Relaxed crystal structures

GeS2 (I-42d), relaxed in PBE:
{"group": "I-42d", "cell": {"a": 5.807, "c": 9.091}, "sites": [["Ge", "4a", 0, 0, 0], ["S", "8d", 0.223, 0.25, 0.125]]}

GeS2 (P42/nmc), relaxed in PBE:
{"group": "P4_2/nmc", "origin": 1, "cell": {"a": 3.515, "c": 12.991}, "sites": [["Ge", "2a", 0, 0, 0], ["S", "4d", 0, 0.5, 0.1096]]}

GeS2 (P-3m1), relaxed in PBE:
{"group": "P-3m1", "cell": {"a": 3.446, "c": 6.977}, "sites": [["Ge", "1a", 0, 0, 0], ["S", "2d", "1/3", "2/3", 0.2001]]}

GeS2 (C2/m), relaxed in PBE:
{"group": "C2/m", "cell": {"a": 11.559, "b": 7.421, "c": 7.046, "beta": 81.08}, "sites": [["Ge", "4g", 0, 0.2588, 0], ["Ge", "4i", 0.2754, 0, 0.1374], ["S", "4i", 0.0788, 0, 0.1876], ["S", "4i", 0.1065, 0.5, 0.1523], ["S", "8j", 0.3438, 0.2513, 0.2543]]}

GeS2 (Pmc21), relaxed in PBE:
{"group": "Pmc2_1", "cell": {"a": 3.516, "b": 8.132, "c": 6.013}, "sites": [["Ge", "2a", 0, 0.8712, 0], ["S", "2a", 0, 0.87, 0.3761], ["S", "2b", 0.5, 0.716, 0.8875]]}

GeS2 (Pm), relaxed in PBE:
{"group": "Pm", "cell": {"a": 5.969, "b": 3.483, "c": 15.384, "beta": 89.9}, "sites": [["Ge", "1a", 0, 0, 0], ["Ge", "1b", 0.4998, 0.5, 0.0001], ["S", "1a", 0.3325, 0, 0.0905], ["S", "1b", 0.8326, 0.5, 0.0905], ["S", "1a", 0.6672, 0, 0.9096], ["S", "1b", 0.1675, 0.5, 0.9095], ["Ge", "1a", 0.3638, 0, 0.4332], ["Ge", "1a", 0.8632, 0, 0.5707], ["S", "1a", 0.7422, 0, 0.4335], ["S", "1a", 0.2416, 0, 0.5704], ["S", "1b", 0.2511, 0.5, 0.3506], ["S", "1b", 0.7497, 0.5, 0.6533]]}
